Relaxed structures: Fm-3m CaS(100) on P-421m BaTe3(100)

9 cells of CaS(100) on 4 of BaTe3(100), with [01-3] along [001]; the film is strained by +1.3% and −4.2% in the plane and +0.7% along its normal. The learned potential PET-MAD placed the film on the substrate, for up to three pairs of terminations. DFT then relaxed up to 6 Å on each side of the interface, with the rest of the substrate held and the rest of the film rigid, and the same atoms of each slab alone.

The interface (24 Ba, 63 Ca, 63 S and 72 Te atoms), relaxed in r2SCAN+rVV10:
222
Lattice="-8.8528 0 0 -4.4264 -15.9417 0 0 0 57.6" pbc="T T F"
Te -11.101 -13.96 7.096
Te -6.675 -13.96 7.096
Te -6.675 -5.989 7.096
Te -2.248 -5.989 7.096
Te -9.348 -15.602 8.534
Te -4.922 -15.602 8.534
Te -9.348 -7.631 8.534
Te -4.922 -7.631 8.534
Ba -8.849 -11.967 9.096
Ba -4.422 -11.967 9.096
Ba -8.849 -3.997 9.096
Ba -4.422 -3.997 9.096
Te -11.026 -9.369 10.157
Te -6.599 -9.369 10.157
Te -6.599 -1.398 10.157
Te -2.173 -1.398 10.157
Te -11.057 -13.584 11.222
Te -6.63 -13.584 11.222
Te -6.63 -5.613 11.222
Te -2.204 -5.613 11.222
Te -8.316 -11.956 12.772
Te -3.889 -11.956 12.772
Ba -8.853 -7.971 12.772
Ba -4.426 -7.971 12.772
Te -8.316 -3.985 12.772
Te -3.889 -3.985 12.772
Ba -4.426 0 12.772
Ba 0 0 12.772
Te -11.082 -10.356 14.373
Te -6.655 -10.356 14.373
Te -6.655 -2.385 14.373
Te -2.229 -2.385 14.373
Te -11.05 -14.341 15.157
Te -6.624 -14.341 15.157
Te -6.624 -6.37 15.157
Te -2.197 -6.37 15.157
Ba -8.853 -11.956 16.757
Ba -4.426 -11.956 16.757
Te -9.39 -7.971 16.757
Te -4.964 -7.971 16.757
Ba -8.853 -3.985 16.757
Ba -4.426 -3.985 16.757
Te -4.964 0 16.757
Te -0.537 0 16.757
Te -11.05 -9.572 18.358
Te -6.624 -9.572 18.358
Te -6.624 -1.601 18.358
Te -2.197 -1.601 18.358
Te -11.082 -13.557 19.142
Te -6.655 -13.557 19.142
Te -6.655 -5.586 19.142
Te -2.229 -5.586 19.142
Te -8.316 -11.956 20.743
Te -3.889 -11.956 20.743
Ba -8.853 -7.971 20.743
Ba -4.426 -7.971 20.743
Te -8.316 -3.985 20.743
Te -3.889 -3.985 20.743
Ba -4.426 0 20.743
Ba 0 0 20.743
Te -11.082 -10.356 22.343
Te -6.655 -10.356 22.343
Te -6.655 -2.385 22.343
Te -2.229 -2.385 22.343
Te -11.05 -14.341 23.128
Te -6.624 -14.341 23.128
Te -6.624 -6.37 23.128
Te -2.197 -6.37 23.128
Ba -8.853 -11.956 24.728
Ba -4.426 -11.956 24.728
Te -9.39 -7.971 24.728
Te -4.964 -7.971 24.728
Ba -8.853 -3.985 24.728
Ba -4.426 -3.985 24.728
Te -4.964 0 24.728
Te -0.537 0 24.728
Te -11.073 -9.585 26.273
Te -6.632 -9.583 26.291
Te -6.632 -1.613 26.282
Te -2.219 -1.611 26.291
Te -11.13 -13.396 27.294
Te -6.657 -13.394 27.281
Te -6.677 -5.438 27.265
Te -2.251 -5.401 27.301
Ba -8.862 -7.973 28.399
Ba -8.851 -0.031 28.43
Ba -8.83 -15.929 28.458
Ba -4.4 -7.978 28.469
Te -8.331 -3.742 28.849
Te -8.323 -11.691 28.855
Te -3.961 -11.681 28.857
Te -3.924 -3.683 28.875
Te -6.589 -2.049 30.24
Te -10.984 -10.101 30.273
Te -6.623 -10.01 30.346
Te -2.133 -2.148 30.434
S -10.576 -15.501 33.206
S -7.147 -13.763 33.238
S -5.656 -8.4 33.237
S -2.226 -6.656 33.208
S -7.645 -4.904 33.29
Ca -1.501 -3.981 33.3
S -0.73 -1.298 33.316
Ca -4.436 -14.601 33.424
Ca -9.851 -12.828 33.354
S -3.706 -11.989 33.358
Ca -6.402 -11.104 33.361
S -9.101 -10.18 33.394
Ca -2.96 -9.335 33.358
Ca -8.377 -7.54 33.421
Ca -4.935 -5.743 33.399
S -4.209 -3.125 33.416
Ca -6.89 -2.253 33.395
Ca -3.458 -0.481 33.373
Ca -10.581 -15.511 36.148
Ca -7.145 -13.737 36.148
Ca -2.226 -6.648 36.14
S -4.436 -14.629 36.191
S -9.843 -12.862 36.17
Ca -3.697 -11.963 36.172
S -6.404 -11.083 36.182
Ca -9.113 -10.198 36.185
S -2.969 -9.299 36.18
Ca -5.665 -8.432 36.161
S -8.371 -7.535 36.191
S -4.931 -5.781 36.185
Ca -7.64 -4.876 36.156
S -1.483 -3.999 36.158
Ca -4.189 -3.114 36.188
S -6.905 -2.217 36.196
Ca -0.755 -1.345 36.175
S -3.457 -0.448 36.178
S -10.585 -15.509 39.023
Ca -4.437 -14.623 39.023
S -7.143 -13.738 39.023
Ca -9.848 -12.852 39.023
S -3.7 -11.966 39.023
Ca -6.405 -11.081 39.023
S -9.11 -10.195 39.023
Ca -2.962 -9.309 39.023
S -5.667 -8.424 39.023
Ca -8.372 -7.538 39.023
S -2.224 -6.652 39.023
Ca -4.929 -5.767 39.023
S -7.634 -4.881 39.023
Ca -1.487 -3.995 39.023
S -4.192 -3.11 39.023
Ca -6.897 -2.224 39.023
S -0.749 -1.338 39.023
Ca -3.454 -0.453 39.023
Ca -10.585 -15.509 41.885
S -4.437 -14.623 41.885
Ca -7.143 -13.738 41.885
S -9.848 -12.852 41.885
Ca -3.7 -11.966 41.885
S -6.405 -11.081 41.885
Ca -9.11 -10.195 41.885
S -2.962 -9.309 41.885
Ca -5.667 -8.424 41.885
S -8.372 -7.538 41.885
Ca -2.224 -6.652 41.885
S -4.929 -5.767 41.885
Ca -7.634 -4.881 41.885
S -1.487 -3.995 41.885
Ca -4.192 -3.11 41.885
S -6.897 -2.224 41.885
Ca -0.749 -1.338 41.885
S -3.454 -0.453 41.885
S -10.585 -15.509 44.747
Ca -4.437 -14.623 44.747
S -7.143 -13.738 44.747
Ca -9.848 -12.852 44.747
S -3.7 -11.966 44.747
Ca -6.405 -11.081 44.747
S -9.11 -10.195 44.747
Ca -2.962 -9.309 44.747
S -5.667 -8.424 44.747
Ca -8.372 -7.538 44.747
S -2.224 -6.652 44.747
Ca -4.929 -5.767 44.747
S -7.634 -4.881 44.747
Ca -1.487 -3.995 44.747
S -4.192 -3.11 44.747
Ca -6.897 -2.224 44.747
S -0.749 -1.338 44.747
Ca -3.454 -0.453 44.747
Ca -10.584 -15.509 47.615
S -4.438 -14.624 47.58
Ca -7.141 -13.738 47.615
S -9.848 -12.853 47.58
Ca -3.698 -11.967 47.615
S -6.405 -11.081 47.58
Ca -9.108 -10.195 47.615
S -2.963 -9.31 47.58
Ca -5.666 -8.424 47.615
S -8.373 -7.539 47.58
Ca -2.223 -6.653 47.615
S -4.93 -5.767 47.58
Ca -7.633 -4.881 47.615
S -1.487 -3.996 47.58
Ca -4.19 -3.11 47.615
S -6.897 -2.225 47.58
Ca -0.747 -1.339 47.615
S -3.454 -0.454 47.58
Ca -4.436 -14.623 50.386
Ca -9.847 -12.851 50.386
Ca -6.404 -11.08 50.386
Ca -2.961 -9.309 50.386
Ca -8.371 -7.537 50.386
Ca -4.928 -5.766 50.386
Ca -1.485 -3.995 50.386
Ca -6.896 -2.224 50.386
Ca -3.453 -0.452 50.386
S -10.584 -15.509 50.47
S -7.142 -13.738 50.47
S -3.699 -11.966 50.47
S -9.109 -10.195 50.47
S -5.666 -8.424 50.47
S -2.224 -6.653 50.47
S -7.633 -4.881 50.47
S -4.191 -3.11 50.47
S -0.748 -1.339 50.47

The strained slab of Fm-3m CaS(100) alone (63 Ca and 63 S atoms), relaxed in r2SCAN+rVV10:
126
Lattice="-8.8528 0 0 -4.4264 -15.9417 0 0 0 30.24" pbc="T T F"
S -10.576 -15.498 6.533
S -7.133 -13.726 6.533
S -3.69 -11.955 6.533
S -9.1 -10.184 6.533
S -5.658 -8.413 6.533
S -2.215 -6.641 6.533
S -7.625 -4.87 6.533
S -4.182 -3.099 6.533
S -0.74 -1.327 6.533
Ca -4.428 -14.612 6.628
Ca -9.838 -12.841 6.628
Ca -6.395 -11.07 6.628
Ca -2.952 -9.298 6.628
Ca -8.362 -7.527 6.628
Ca -4.92 -5.756 6.628
Ca -1.477 -3.985 6.628
Ca -6.887 -2.213 6.628
Ca -3.444 -0.442 6.628
Ca -10.578 -15.497 9.397
S -4.43 -14.611 9.419
Ca -7.135 -13.726 9.397
S -9.84 -12.84 9.419
Ca -3.692 -11.955 9.397
S -6.397 -11.069 9.419
Ca -9.102 -10.183 9.397
S -2.954 -9.298 9.419
Ca -5.659 -8.412 9.397
S -8.364 -7.526 9.419
Ca -2.216 -6.641 9.397
S -4.922 -5.755 9.419
Ca -7.627 -4.869 9.397
S -1.479 -3.984 9.419
Ca -4.184 -3.098 9.397
S -6.889 -2.212 9.419
Ca -0.741 -1.327 9.397
S -3.446 -0.441 9.419
S -10.58 -15.496 12.259
Ca -4.432 -14.61 12.259
S -7.137 -13.725 12.259
Ca -9.842 -12.839 12.259
S -3.694 -11.954 12.259
Ca -6.399 -11.068 12.259
S -9.104 -10.182 12.259
Ca -2.956 -9.296 12.259
S -5.661 -8.411 12.259
Ca -8.366 -7.525 12.259
S -2.219 -6.639 12.259
Ca -4.924 -5.754 12.259
S -7.629 -4.868 12.259
Ca -1.481 -3.983 12.259
S -4.186 -3.097 12.259
Ca -6.891 -2.211 12.259
S -0.743 -1.326 12.259
Ca -3.448 -0.44 12.259
Ca -10.58 -15.496 15.121
S -4.432 -14.61 15.121
Ca -7.137 -13.725 15.121
S -9.842 -12.839 15.121
Ca -3.694 -11.954 15.121
S -6.399 -11.068 15.121
Ca -9.104 -10.182 15.121
S -2.956 -9.296 15.121
Ca -5.661 -8.411 15.121
S -8.366 -7.525 15.121
Ca -2.219 -6.639 15.121
S -4.924 -5.754 15.121
Ca -7.629 -4.868 15.121
S -1.481 -3.983 15.121
Ca -4.186 -3.097 15.121
S -6.891 -2.211 15.121
Ca -0.743 -1.326 15.121
S -3.448 -0.44 15.121
S -10.58 -15.496 17.983
Ca -4.432 -14.61 17.983
S -7.137 -13.725 17.983
Ca -9.842 -12.839 17.983
S -3.694 -11.954 17.983
Ca -6.399 -11.068 17.983
S -9.104 -10.182 17.983
Ca -2.956 -9.296 17.983
S -5.661 -8.411 17.983
Ca -8.366 -7.525 17.983
S -2.219 -6.639 17.983
Ca -4.924 -5.754 17.983
S -7.629 -4.868 17.983
Ca -1.481 -3.983 17.983
S -4.186 -3.097 17.983
Ca -6.891 -2.211 17.983
S -0.743 -1.326 17.983
Ca -3.448 -0.44 17.983
S -4.432 -14.611 20.816
S -9.842 -12.84 20.816
S -6.4 -11.069 20.816
S -2.957 -9.297 20.816
S -8.367 -7.526 20.816
S -4.924 -5.755 20.816
S -1.481 -3.983 20.816
S -6.891 -2.212 20.816
S -3.449 -0.441 20.816
Ca -10.578 -15.496 20.852
Ca -7.135 -13.725 20.852
Ca -3.693 -11.954 20.852
Ca -9.103 -10.182 20.852
Ca -5.66 -8.411 20.852
Ca -2.217 -6.64 20.852
Ca -7.627 -4.869 20.852
Ca -4.184 -3.097 20.852
Ca -0.742 -1.326 20.852
Ca -4.431 -14.61 23.623
Ca -9.841 -12.839 23.623
Ca -6.398 -11.067 23.623
Ca -2.955 -9.296 23.623
Ca -8.365 -7.525 23.623
Ca -4.923 -5.753 23.623
Ca -1.48 -3.982 23.623
Ca -6.89 -2.211 23.623
Ca -3.447 -0.44 23.623
S -10.579 -15.496 23.707
S -7.136 -13.725 23.707
S -3.693 -11.954 23.707
S -9.103 -10.182 23.707
S -5.66 -8.411 23.707
S -2.218 -6.64 23.707
S -7.628 -4.869 23.707
S -4.185 -3.097 23.707
S -0.742 -1.326 23.707
